Relaxed structures: F-43m AlAs(110) on Fm-3m MgSe(100)

4 cells of AlAs(110) on 6 of MgSe(100), with [1-10] along [011]; the film is strained by +2.0% and −3.8% in the plane and +0.0% along its normal. The learned potential PET-MAD placed the film on the substrate, for up to three pairs of terminations. DFT then relaxed up to 6 Å on each side of the interface, with the rest of the substrate held and the rest of the film rigid, and the same atoms of each slab alone.

The interface (36 Al, 36 As, 42 Mg and 42 Se atoms), relaxed in r2SCAN+rVV10:
156
Lattice="7.7089 0 0 0 11.5633 0 0 0 50.4" pbc="T T F"
Se 1.933 1.92 7.556
Se 5.788 1.92 7.556
Se 1.933 5.774 7.556
Se 5.788 5.774 7.556
Se 1.933 9.629 7.556
Se 5.788 9.629 7.556
Mg 0.005 3.851 7.769
Mg 3.86 3.851 7.769
Mg 0.005 7.705 7.769
Mg 3.86 7.705 7.769
Mg 0.005 11.559 7.769
Mg 3.86 11.559 7.769
Mg 1.928 1.928 10.292
Mg 5.783 1.928 10.292
Mg 1.928 5.783 10.292
Mg 5.783 5.783 10.292
Mg 1.928 9.637 10.292
Mg 5.783 9.637 10.292
Se 3.853 3.852 10.399
Se 7.707 3.852 10.399
Se 3.853 7.706 10.399
Se 7.707 7.706 10.399
Se 3.853 11.561 10.399
Se 7.707 11.561 10.399
Mg 0 0 13.087
Mg 3.854 0 13.087
Se 1.927 1.927 13.087
Se 5.782 1.927 13.087
Mg 0 3.854 13.087
Mg 3.854 3.854 13.087
Se 1.927 5.782 13.087
Se 5.782 5.782 13.087
Mg 0 7.709 13.087
Mg 3.854 7.709 13.087
Se 1.927 9.636 13.087
Se 5.782 9.636 13.087
Se 0 0 15.812
Se 3.854 0 15.812
Mg 1.927 1.927 15.812
Mg 5.782 1.927 15.812
Se 0 3.854 15.812
Se 3.854 3.854 15.812
Mg 1.927 5.782 15.812
Mg 5.782 5.782 15.812
Se 0 7.709 15.812
Se 3.854 7.709 15.812
Mg 1.927 9.636 15.812
Mg 5.782 9.636 15.812
Mg 0 0 18.538
Mg 3.854 0 18.538
Se 1.927 1.927 18.538
Se 5.782 1.927 18.538
Mg 0 3.854 18.538
Mg 3.854 3.854 18.538
Se 1.927 5.782 18.538
Se 5.782 5.782 18.538
Mg 0 7.709 18.538
Mg 3.854 7.709 18.538
Se 1.927 9.636 18.538
Se 5.782 9.636 18.538
Se 0.001 0.059 21.138
Se 3.855 0.059 21.138
Mg 1.928 9.634 21.227
Mg 5.782 9.634 21.227
Mg 1.928 1.928 21.285
Mg 5.782 1.928 21.285
Mg 1.928 5.791 21.286
Mg 5.782 5.791 21.286
Se 0 7.641 21.29
Se 3.855 7.641 21.29
Se 0.001 3.874 21.482
Se 3.855 3.874 21.482
Mg 0.001 11.46 23.737
Mg 3.855 11.46 23.737
Se 1.928 9.703 23.795
Se 5.782 9.703 23.795
Mg 0.001 7.889 24.042
Mg 3.855 7.889 24.042
Se 1.928 1.708 24.116
Se 5.782 1.708 24.116
Mg 0 3.918 24.288
Mg 3.855 3.918 24.288
Se 1.928 5.852 24.444
Se 5.782 5.852 24.444
As 0.001 8.369 26.638
As 3.855 8.369 26.638
Al 1.928 1.681 26.733
Al 5.782 1.681 26.733
As 0.001 3.068 26.763
As 3.855 3.068 26.763
Al 1.928 6.961 26.808
Al 5.782 6.961 26.808
As 1.928 11.44 28.448
As 5.782 11.44 28.448
Al 0 9.927 28.498
Al 3.855 9.927 28.498
As 1.928 5.62 28.815
As 5.782 5.62 28.815
Al 0.001 4.199 28.859
Al 3.855 4.199 28.859
Al 1.927 1.206 30.59
Al 5.782 1.206 30.59
As 0 8.63 30.617
As 3.855 8.63 30.617
As 0 2.672 30.725
As 3.855 2.672 30.725
Al 1.927 7.15 30.692
Al 5.782 7.15 30.692
Al 3.853 4.179 32.657
Al 7.708 4.179 32.657
As 1.928 5.655 32.657
As 5.782 5.655 32.657
Al 3.853 9.961 32.657
Al 7.708 9.961 32.657
As 1.928 11.437 32.657
As 5.782 11.437 32.657
Al 1.926 1.288 34.661
Al 5.781 1.288 34.661
As 0 2.765 34.661
As 3.855 2.765 34.661
Al 1.926 7.07 34.661
Al 5.781 7.07 34.661
As 0 8.546 34.661
As 3.855 8.546 34.661
Al 3.853 4.179 36.664
Al 7.708 4.179 36.664
As 1.928 5.655 36.664
As 5.782 5.655 36.664
Al 3.853 9.961 36.664
Al 7.708 9.961 36.664
As 1.928 11.437 36.664
As 5.782 11.437 36.664
Al 1.93 1.307 38.644
Al 5.784 1.307 38.644
Al 1.93 7.089 38.644
Al 5.784 7.089 38.644
As 0.003 2.796 38.688
As 3.857 2.796 38.688
As 0.003 8.578 38.688
As 3.857 8.578 38.688
As 1.933 5.648 40.642
As 5.788 5.648 40.642
As 1.933 11.43 40.642
As 5.788 11.43 40.642
Al 0.007 4.165 40.767
Al 3.861 4.165 40.767
Al 0.007 9.946 40.767
Al 3.861 9.946 40.767
Al 1.929 1.732 42.175
Al 5.783 1.732 42.175
Al 1.929 7.514 42.175
Al 5.783 7.514 42.175
As 0.002 2.934 42.889
As 3.857 2.934 42.889
As 0.002 8.716 42.889
As 3.857 8.716 42.889

The strained slab of F-43m AlAs(110) alone (36 Al and 36 As atoms), relaxed in r2SCAN+rVV10:
72
Lattice="7.7089 0 0 0 11.5633 0 0 0 30.24" pbc="T T F"
As 3.849 2.948 6.879
As 7.704 2.948 6.879
As 3.849 8.73 6.879
As 7.703 8.73 6.879
Al 1.922 1.734 7.59
Al 5.777 1.734 7.59
Al 1.922 7.516 7.59
Al 5.776 7.516 7.59
Al 3.85 4.172 9.011
Al 7.704 4.172 9.011
Al 3.85 9.954 9.011
Al 7.704 9.953 9.011
As 1.923 5.657 9.128
As 5.777 5.657 9.128
As 1.922 11.438 9.128
As 5.777 11.438 9.128
Al 1.922 1.312 11.132
Al 5.777 1.312 11.132
As 3.849 2.803 11.087
As 7.704 2.804 11.086
Al 1.922 7.094 11.132
Al 5.777 7.093 11.132
As 3.85 8.585 11.086
As 7.704 8.585 11.086
Al 3.848 4.191 13.114
Al 7.702 4.191 13.114
As 1.922 5.667 13.114
As 5.776 5.667 13.114
Al 3.848 9.973 13.114
Al 7.702 9.973 13.114
As 1.922 11.449 13.114
As 5.776 11.449 13.114
Al 1.921 1.3 15.117
Al 5.775 1.3 15.117
As 3.849 2.777 15.117
As 7.704 2.777 15.117
Al 1.921 7.082 15.117
Al 5.775 7.082 15.117
As 3.849 8.558 15.117
As 7.704 8.558 15.117
Al 3.848 4.191 17.12
Al 7.702 4.191 17.12
As 1.922 5.667 17.12
As 5.776 5.667 17.12
Al 3.848 9.973 17.12
Al 7.702 9.973 17.12
As 1.922 11.449 17.12
As 5.776 11.449 17.12
Al 1.924 1.319 19.1
Al 5.779 1.319 19.1
As 3.852 2.808 19.144
As 7.706 2.808 19.144
Al 1.924 7.101 19.1
Al 5.779 7.101 19.1
As 3.852 8.59 19.144
As 7.706 8.59 19.144
As 1.928 5.66 21.098
As 5.782 5.66 21.098
As 1.928 11.442 21.098
As 5.782 11.442 21.098
Al 0.002 4.177 21.223
Al 3.856 4.177 21.223
Al 0.002 9.958 21.223
Al 3.856 9.958 21.223
Al 1.923 1.744 22.631
Al 5.777 1.744 22.631
Al 1.923 7.526 22.631
Al 5.777 7.526 22.631
As 3.851 2.946 23.345
As 7.706 2.946 23.345
As 3.851 8.728 23.345
As 7.706 8.728 23.345
